Relaxed structures: P6/mmm SrPd5(0001) on Fm-3m Cu(111)

3 cells of SrPd5(0001) on 13 of Cu(111), with [01-10] along [3-41]; the film is strained by −2.5% and −2.5% in the plane and +2.3% along its normal. The learned potential PET-MAD placed the film on the substrate, for up to three pairs of terminations. DFT then relaxed up to 6 Å on each side of the interface, with the rest of the substrate held and the rest of the film rigid, and the same atoms of each slab alone.

The interface (78 Cu, 45 Pd and 9 Sr atoms), relaxed in r2SCAN+rVV10:
132
Lattice="-2.5239 8.7432 0 -6.3098 -6.5574 0 0 0 38.4" pbc="T T F"
Cu -6.309 -3.648 7.495
Cu -3.785 -3.648 7.495
Cu -7.571 -1.462 7.495
Cu -5.047 -1.462 7.495
Cu -2.523 -1.462 7.495
Cu -6.309 0.724 7.495
Cu -3.785 0.724 7.495
Cu -1.261 0.724 7.495
Cu -7.571 2.909 7.495
Cu -5.047 2.909 7.495
Cu -2.523 2.909 7.495
Cu -3.785 5.095 7.495
Cu -2.523 7.281 7.495
Cu -6.31 -5.106 9.523
Cu -5.048 -2.92 9.523
Cu -6.31 -0.734 9.523
Cu -3.786 -0.734 9.523
Cu -1.262 -0.734 9.523
Cu -7.572 1.452 9.523
Cu -5.048 1.452 9.523
Cu -2.524 1.452 9.523
Cu -6.31 3.638 9.523
Cu -3.786 3.638 9.523
Cu -1.262 3.638 9.523
Cu -5.048 5.823 9.523
Cu -2.524 5.823 9.523
Cu -5.043 -4.369 11.555
Cu -6.305 -2.184 11.555
Cu -3.781 -2.184 11.555
Cu -7.567 0.002 11.555
Cu -5.043 0.002 11.555
Cu -2.519 0.002 11.555
Cu -8.829 2.188 11.555
Cu -6.305 2.188 11.555
Cu -3.781 2.188 11.555
Cu -1.257 2.188 11.555
Cu -5.043 4.374 11.555
Cu -2.519 4.374 11.555
Cu -3.781 6.559 11.555
Cu -6.328 -3.63 13.589
Cu -3.793 -3.628 13.593
Cu -7.6 -1.436 13.604
Cu -5.063 -1.429 13.589
Cu -2.534 -1.429 13.614
Cu -6.328 0.749 13.614
Cu -1.275 0.747 13.616
Cu -3.799 0.755 13.598
Cu -7.581 2.921 13.61
Cu -5.06 2.927 13.597
Cu -2.548 2.932 13.594
Cu -3.804 5.121 13.618
Cu -2.539 7.305 13.637
Cu -6.27 -5.076 15.647
Cu -5.042 -2.873 15.584
Cu -6.344 -0.713 15.635
Cu -3.804 -0.653 15.638
Cu -1.293 3.645 15.612
Cu -6.273 3.671 15.634
Cu -1.256 -0.662 15.702
Cu -7.555 1.47 15.706
Cu -5.051 1.492 15.663
Cu -2.529 1.499 15.657
Cu -3.796 3.668 15.66
Cu -2.562 5.847 15.697
Cu -5.063 5.899 15.661
Cu -4.891 -4.279 17.615
Cu -6.36 -2.277 17.575
Cu -3.872 -2.016 17.644
Cu -7.656 -0.104 17.747
Cu -5.209 0.029 17.691
Cu -2.582 0.078 17.727
Cu -1.17 2.113 17.671
Cu -3.79 2.201 17.734
Cu -6.255 2.272 17.742
Cu -2.504 4.295 17.729
Cu -4.969 4.516 17.702
Cu -8.688 2.235 17.77
Cu -3.859 6.707 17.752
Pd -5.882 -4.516 19.808
Pd -3.42 -3.011 19.808
Pd -5.836 -1.522 19.793
Pd -1.208 -0.296 19.826
Pd -4.059 0.553 19.827
Pd -7.168 1.118 19.83
Pd -2.255 2.672 19.825
Pd -4.992 3.181 19.834
Pd -3.047 5.593 19.816
Pd -5.089 -3 21.94
Pd -2.543 7.224 21.946
Pd -5.844 0.043 21.955
Pd -0.983 1.377 21.966
Pd -3.795 2.125 22.012
Pd -4.566 4.938 21.965
Sr -2.974 -0.885 22.346
Sr -1.625 4.35 22.336
Sr -6.802 2.891 22.361
Pd -6.129 -4.069 24.236
Pd -3.592 -3.358 24.232
Pd -5.479 -1.517 24.229
Pd -0.451 -0.069 24.237
Pd -7.374 0.31 24.234
Pd -3.582 6.121 24.236
Pd -4.854 1.033 24.262
Pd -2.335 1.749 24.268
Pd -4.212 3.577 24.264
Sr -2.96 -0.795 26.442
Sr -6.746 2.848 26.442
Sr -1.698 4.306 26.442
Pd -5.063 -2.979 26.483
Pd -5.904 -0.065 26.484
Pd -0.857 1.392 26.484
Pd -3.801 2.121 26.483
Pd -4.642 5.035 26.484
Pd -2.539 7.222 26.483
Pd -6.114 -4.072 28.707
Pd -3.591 -3.345 28.708
Pd -5.483 -1.521 28.708
Pd -0.435 -0.064 28.708
Pd -7.377 0.298 28.708
Pd -4.852 1.028 28.707
Pd -2.329 1.755 28.708
Pd -4.221 3.579 28.708
Pd -3.59 6.128 28.707
Sr -2.959 -0.79 30.699
Sr -6.745 2.853 30.699
Sr -1.697 4.31 30.699
Pd -5.062 -2.975 30.965
Pd -5.905 -0.06 30.966
Pd -0.857 1.397 30.966
Pd -3.8 2.125 30.965
Pd -4.643 5.04 30.966
Pd -2.538 7.225 30.965

The strained slab of P6/mmm SrPd5(0001) alone (45 Pd and 9 Sr atoms), relaxed in r2SCAN+rVV10:
54
Lattice="-2.5239 8.7432 0 -6.3098 -6.5574 0 0 0 25.6" pbc="T T F"
Pd -3.591 -3.342 7.218
Pd -7.377 0.301 7.218
Pd -2.329 1.758 7.218
Pd -6.115 -4.071 7.259
Pd -5.484 -1.521 7.259
Pd -0.436 -0.064 7.259
Pd -4.853 1.029 7.259
Pd -4.222 3.579 7.259
Pd -3.591 6.129 7.259
Sr -2.96 -0.792 9.328
Sr -6.746 2.85 9.328
Sr -1.698 4.308 9.328
Pd -5.044 -2.984 9.473
Pd -5.924 -0.06 9.473
Pd -0.876 1.398 9.473
Pd -3.782 2.116 9.473
Pd -4.662 5.041 9.473
Pd -2.52 7.217 9.473
Pd -6.116 -4.072 11.663
Pd -3.592 -3.343 11.685
Pd -5.485 -1.522 11.662
Pd -0.437 -0.065 11.662
Pd -7.378 0.3 11.685
Pd -4.854 1.028 11.663
Pd -2.33 1.757 11.685
Pd -4.223 3.578 11.662
Pd -3.592 6.128 11.663
Pd -5.064 -2.98 13.898
Sr -2.961 -0.796 13.857
Pd -5.905 -0.066 13.899
Pd -0.857 1.391 13.899
Pd -3.802 2.12 13.898
Sr -6.747 2.847 13.857
Sr -1.699 4.305 13.857
Pd -4.643 5.034 13.899
Pd -2.54 7.221 13.898
Pd -6.115 -4.073 16.122
Pd -3.592 -3.346 16.123
Pd -5.484 -1.522 16.123
Pd -0.436 -0.065 16.123
Pd -7.378 0.297 16.123
Pd -4.853 1.027 16.122
Pd -2.33 1.754 16.123
Pd -4.222 3.578 16.123
Pd -3.591 6.127 16.122
Sr -2.96 -0.791 18.114
Sr -6.746 2.852 18.114
Sr -1.698 4.309 18.114
Pd -5.063 -2.976 18.379
Pd -5.906 -0.061 18.381
Pd -0.858 1.396 18.381
Pd -3.801 2.124 18.379
Pd -4.644 5.039 18.381
Pd -2.539 7.224 18.379

The interface (78 Cu, 45 Pd and 9 Sr atoms), relaxed in r2SCAN+rVV10:
132
Lattice="-2.5239 8.7432 0 -6.3098 -6.5574 0 0 0 38.4" pbc="T T F"
Cu -6.309 -3.648 7.424
Cu -3.785 -3.648 7.424
Cu -7.571 -1.462 7.424
Cu -5.047 -1.462 7.424
Cu -2.523 -1.462 7.424
Cu -6.309 0.724 7.424
Cu -3.785 0.724 7.424
Cu -1.261 0.724 7.424
Cu -7.571 2.909 7.424
Cu -5.047 2.909 7.424
Cu -2.523 2.909 7.424
Cu -3.785 5.095 7.424
Cu -2.523 7.281 7.424
Cu -6.31 -5.106 9.451
Cu -5.048 -2.92 9.451
Cu -6.31 -0.734 9.451
Cu -3.786 -0.734 9.451
Cu -1.262 -0.734 9.451
Cu -7.572 1.452 9.451
Cu -5.048 1.452 9.451
Cu -2.524 1.452 9.451
Cu -6.31 3.638 9.451
Cu -3.786 3.638 9.451
Cu -1.262 3.638 9.451
Cu -5.048 5.823 9.451
Cu -2.524 5.823 9.451
Cu -5.043 -4.369 11.484
Cu -6.305 -2.184 11.484
Cu -3.781 -2.184 11.484
Cu -7.567 0.002 11.484
Cu -5.043 0.002 11.484
Cu -2.519 0.002 11.484
Cu -8.829 2.188 11.484
Cu -6.305 2.188 11.484
Cu -3.781 2.188 11.484
Cu -1.257 2.188 11.484
Cu -5.043 4.374 11.484
Cu -2.519 4.374 11.484
Cu -3.781 6.559 11.484
Cu -6.322 -3.617 13.527
Cu -3.792 -3.618 13.541
Cu -7.574 -1.452 13.545
Cu -5.058 -1.442 13.522
Cu -2.544 -1.449 13.528
Cu -6.312 0.74 13.526
Cu -3.807 0.74 13.547
Cu -1.283 0.743 13.513
Cu -7.576 2.94 13.509
Cu -2.529 7.29 13.514
Cu -5.057 2.933 13.554
Cu -2.537 2.926 13.556
Cu -3.794 5.109 13.554
Cu -6.349 -5.054 15.516
Cu -1.27 -0.729 15.516
Cu -7.554 1.511 15.509
Cu -5.069 -2.856 15.592
Cu -6.286 -0.695 15.586
Cu -3.807 -0.724 15.595
Cu -2.575 1.446 15.591
Cu -5.076 1.504 15.612
Cu -1.267 3.648 15.614
Cu -6.33 3.738 15.581
Cu -3.788 3.675 15.642
Cu -2.47 5.843 15.582
Cu -5.032 5.874 15.609
Cu -6.309 -6.528 17.442
Cu -5.263 -4.289 17.602
Cu -2.459 -0.188 17.61
Cu -7.405 0.201 17.591
Cu -1.412 2.065 17.621
Cu -6.362 2.431 17.601
Cu -3.571 6.529 17.609
Cu -3.816 -2.239 17.692
Cu -6.345 -2.072 17.685
Cu -4.953 0.047 17.684
Cu -3.856 2.215 17.703
Cu -2.458 4.351 17.702
Cu -5.009 4.473 17.687
Pd -5.794 1.418 19.748
Pd -6.594 4.46 19.745
Pd -7.076 -3.475 19.753
Pd -2.211 -2.085 19.753
Pd -2.962 0.893 19.754
Pd -1.705 5.788 19.752
Sr -6.272 -6.486 20.34
Sr -5.028 -1.386 20.484
Sr -3.765 3.72 20.476
Pd -5.648 -3.947 22.089
Pd -3.128 -3.203 22.128
Pd -7.547 -2.114 22.131
Pd -2.487 -0.644 22.093
Pd -6.927 0.441 22.085
Pd -4.388 1.168 22.125
Pd -1.852 1.892 22.088
Pd -6.289 2.98 22.081
Pd -3.132 6.28 22.084
Pd -4.177 -4.309 24.342
Pd -7.126 -3.577 24.345
Pd -2.077 -2.103 24.344
Pd -7.962 -0.645 24.343
Pd -2.903 0.804 24.345
Pd -5.877 1.532 24.341
Sr -6.282 -6.484 24.439
Sr -5.019 -1.384 24.483
Sr -3.758 3.718 24.478
Pd -5.65 -3.933 26.586
Pd -3.125 -3.205 26.586
Pd -7.545 -2.111 26.586
Pd -2.498 -0.654 26.586
Pd -6.911 0.437 26.586
Pd -4.388 1.167 26.586
Pd -1.863 1.895 26.586
Pd -6.283 2.989 26.586
Pd -3.126 6.267 26.586
Pd -4.175 -4.293 28.8
Pd -7.117 -3.566 28.8
Pd -2.069 -2.109 28.8
Pd -7.961 -0.65 28.8
Pd -2.913 0.807 28.8
Pd -5.855 1.534 28.8
Sr -6.277 -6.48 28.864
Sr -5.015 -1.38 28.864
Sr -3.753 3.72 28.864
Pd -5.652 -3.933 31.043
Pd -3.128 -3.201 31.042
Pd -7.542 -2.108 31.045
Pd -2.494 -0.651 31.045
Pd -6.914 0.442 31.042
Pd -4.39 1.167 31.043
Pd -1.866 1.899 31.042
Pd -6.28 2.992 31.045
Pd -3.128 6.268 31.043

The strained slab of P6/mmm SrPd5(0001) alone (45 Pd and 9 Sr atoms), relaxed in r2SCAN+rVV10:
54
Lattice="-2.5239 8.7432 0 -6.3098 -6.5574 0 0 0 25.6" pbc="T T F"
Pd -4.169 -4.3 7.193
Pd -7.122 -3.569 7.193
Pd -2.074 -2.112 7.193
Pd -7.955 -0.657 7.193
Pd -2.907 0.8 7.193
Pd -5.86 1.531 7.193
Sr -6.277 -6.485 7.52
Sr -5.015 -1.384 7.52
Sr -3.753 3.716 7.52
Pd -5.646 -3.934 9.468
Pd -3.122 -3.206 9.47
Pd -7.539 -2.113 9.47
Pd -2.491 -0.656 9.47
Pd -6.908 0.437 9.47
Pd -4.384 1.166 9.468
Pd -1.86 1.894 9.47
Pd -6.277 2.987 9.47
Pd -3.122 6.266 9.468
Pd -4.171 -4.3 11.694
Pd -7.123 -3.57 11.695
Pd -2.075 -2.113 11.695
Pd -7.957 -0.657 11.694
Pd -2.909 0.8 11.694
Pd -5.861 1.53 11.695
Sr -6.278 -6.485 11.752
Sr -5.016 -1.385 11.752
Sr -3.754 3.715 11.752
Pd -5.646 -3.936 13.924
Pd -3.121 -3.208 13.924
Pd -7.541 -2.114 13.924
Pd -2.493 -0.657 13.924
Pd -6.907 0.435 13.924
Pd -4.384 1.164 13.924
Pd -1.859 1.892 13.924
Pd -6.279 2.986 13.924
Pd -3.122 6.264 13.924
Pd -4.171 -4.296 16.137
Pd -7.113 -3.569 16.137
Pd -2.065 -2.112 16.137
Pd -7.957 -0.653 16.137
Pd -2.909 0.804 16.137
Pd -5.851 1.531 16.137
Sr -6.273 -6.483 16.201
Sr -5.011 -1.383 16.201
Sr -3.749 3.717 16.201
Pd -5.648 -3.936 18.381
Pd -3.124 -3.204 18.379
Pd -7.538 -2.111 18.382
Pd -2.49 -0.654 18.382
Pd -6.91 0.439 18.379
Pd -4.386 1.165 18.381
Pd -1.862 1.897 18.379
Pd -6.276 2.989 18.382
Pd -3.124 6.265 18.381
